Relaxed structures: Fm-3m Li2S(111) on Pnma SnSe(100)

4 cells of Li2S(111) on 3 of SnSe(100), with [10-1] along [010]; the film is strained by +2.8% and −0.3% in the plane and −0.4% along its normal. The learned potential PET-MAD placed the film on the substrate, for up to three pairs of terminations. DFT then relaxed up to 6 Å on each side of the interface, with the rest of the substrate held and the rest of the film rigid, and the same atoms of each slab alone.

The interface (48 Li, 24 S, 24 Se and 24 Sn atoms), relaxed in r2SCAN+rVV10:
120
Lattice="4.1122 0 0 0 13.8242 0 0 0 53.76" pbc="T T F"
Sn 3.068 4.126 6.649
Sn 3.068 8.734 6.649
Sn 3.068 13.342 6.649
Se 1.012 2.27 6.954
Se 1.012 6.878 6.954
Se 1.012 11.486 6.954
Se 3.067 4.575 9.351
Se 3.067 9.184 9.351
Se 3.067 13.792 9.351
Sn 1.01 1.81 9.653
Sn 1.01 6.418 9.653
Sn 1.01 11.026 9.653
Sn 3.084 2.869 12.413
Sn 3.084 7.477 12.413
Sn 3.084 12.085 12.413
Se 1.028 0.089 12.748
Se 1.028 4.697 12.748
Se 1.028 9.305 12.748
Se 3.084 2.393 15.138
Se 3.084 7.001 15.138
Se 3.084 11.609 15.138
Sn 1.028 0.565 15.473
Sn 1.028 5.173 15.473
Sn 1.028 9.781 15.473
Sn 3.084 4.043 18.156
Sn 3.084 8.651 18.156
Sn 3.084 13.259 18.156
Se 1.028 2.216 18.491
Se 1.028 6.824 18.491
Se 1.028 11.432 18.491
Se 3.084 4.519 20.881
Se 3.084 9.128 20.881
Se 3.084 13.736 20.881
Sn 1.028 1.739 21.216
Sn 1.028 6.347 21.216
Sn 1.028 10.955 21.216
Sn 3.088 7.51 23.813
Sn 3.089 2.762 24.01
Sn 3.089 12.019 24.022
Se 1.032 9.338 24.073
Se 1.033 0.057 24.313
Se 1.033 4.633 24.26
Se 3.089 7.051 26.571
Se 3.09 11.53 26.731
Se 3.09 2.366 26.75
Sn 1.033 5.203 26.876
Sn 1.033 9.618 26.856
Sn 1.034 0.499 27.008
Li 3.09 8.259 29.38
Li 1.034 11.948 29.427
Li 3.09 1.529 29.537
Li 1.034 4.865 29.727
S 1.034 9.533 30.104
S 3.09 13.026 30.246
S 1.034 2.591 30.3
S 3.09 6.039 30.286
Li 3.09 10.69 30.973
Li 1.034 0.31 31.094
Li 3.09 3.724 31.119
Li 1.034 7.231 31.063
Li 1.034 2.607 32.731
Li 3.09 6.078 32.712
Li 1.034 9.549 32.658
Li 3.09 12.992 32.688
S 1.034 0.304 33.534
S 3.09 3.768 33.538
S 1.034 7.238 33.507
S 3.09 10.671 33.474
Li 3.089 1.457 34.325
Li 1.033 4.913 34.325
Li 3.089 8.369 34.325
Li 1.033 11.825 34.325
Li 1.034 0.31 35.958
Li 3.091 3.766 35.958
Li 1.034 7.222 35.958
Li 3.091 10.678 35.958
S 3.09 1.459 36.77
S 1.034 4.915 36.77
S 3.09 8.371 36.77
S 1.034 11.827 36.77
Li 1.033 2.609 37.581
Li 3.089 6.065 37.581
Li 1.033 9.521 37.581
Li 3.089 12.977 37.581
Li 3.091 1.462 39.214
Li 1.034 4.918 39.214
Li 3.091 8.374 39.214
Li 1.034 11.83 39.214
S 1.034 2.611 40.026
S 3.09 6.067 40.026
S 1.034 9.523 40.026
S 3.09 12.979 40.026
Li 1.033 0.304 40.837
Li 3.089 3.761 40.837
Li 1.033 7.217 40.837
Li 3.089 10.673 40.837
Li 1.034 2.614 42.469
Li 3.091 6.07 42.469
Li 1.034 9.526 42.469
Li 3.091 12.982 42.469
S 1.034 0.302 43.264
S 3.09 3.759 43.264
S 1.034 7.215 43.264
S 3.09 10.671 43.264
Li 3.088 1.448 44.084
Li 1.032 4.904 44.084
Li 3.088 8.36 44.084
Li 1.032 11.816 44.084
Li 1.036 0.308 45.697
Li 3.092 3.764 45.697
Li 1.036 7.22 45.697
Li 3.092 10.676 45.697
S 3.089 1.462 46.534
S 1.033 4.918 46.534
S 3.089 8.374 46.534
S 1.033 11.83 46.534
Li 1.031 2.608 47.171
Li 3.087 6.064 47.171
Li 1.031 9.52 47.171
Li 3.087 12.976 47.171

The strained slab of Fm-3m Li2S(111) alone (48 Li and 24 S atoms), relaxed in r2SCAN+rVV10:
72
Lattice="4.1122 0 0 0 13.8242 0 0 0 30.72" pbc="T T F"
Li 3.092 1.464 6.586
Li 1.036 4.92 6.586
Li 3.092 8.376 6.586
Li 1.036 11.832 6.586
S 1.036 2.61 7.224
S 3.092 6.066 7.224
S 1.036 9.523 7.224
S 3.092 12.979 7.224
Li 1.034 0.309 8.061
Li 3.09 3.765 8.061
Li 1.034 7.221 8.061
Li 3.09 10.678 8.061
Li 1.033 2.623 9.674
Li 3.089 6.079 9.674
Li 1.033 9.535 9.674
Li 3.089 12.991 9.674
S 1.032 0.312 10.495
S 3.088 3.768 10.495
S 1.032 7.224 10.495
S 3.088 10.681 10.495
Li 3.087 1.457 11.288
Li 1.03 4.913 11.288
Li 3.087 8.369 11.288
Li 1.03 11.825 11.288
Li 1.032 0.31 12.921
Li 3.088 3.767 12.921
Li 1.032 7.223 12.921
Li 3.088 10.679 12.921
S 3.087 1.46 13.733
S 1.031 4.916 13.733
S 3.087 8.372 13.733
S 1.031 11.828 13.733
Li 1.03 2.609 14.544
Li 3.087 6.065 14.544
Li 1.03 9.521 14.544
Li 3.087 12.977 14.544
Li 3.088 1.463 16.176
Li 1.032 4.919 16.176
Li 3.088 8.375 16.176
Li 1.032 11.831 16.176
S 1.031 2.612 16.989
S 3.087 6.068 16.989
S 1.031 9.524 16.989
S 3.087 12.98 16.989
Li 1.03 0.305 17.8
Li 3.087 3.761 17.8
Li 1.03 7.217 17.8
Li 3.087 10.673 17.8
Li 1.032 2.615 19.432
Li 3.088 6.071 19.432
Li 1.032 9.527 19.432
Li 3.088 12.983 19.432
S 1.031 0.303 20.227
S 3.087 3.759 20.227
S 1.031 7.215 20.227
S 3.087 10.671 20.227
Li 3.085 1.448 21.046
Li 1.029 4.904 21.046
Li 3.085 8.36 21.046
Li 1.029 11.816 21.046
Li 1.033 0.309 22.66
Li 3.089 3.765 22.66
Li 1.033 7.221 22.66
Li 3.089 10.677 22.66
S 3.086 1.463 23.497
S 1.03 4.919 23.497
S 3.086 8.375 23.497
S 1.03 11.831 23.497
Li 1.028 2.609 24.134
Li 3.085 6.065 24.134
Li 1.028 9.521 24.134
Li 3.085 12.977 24.134
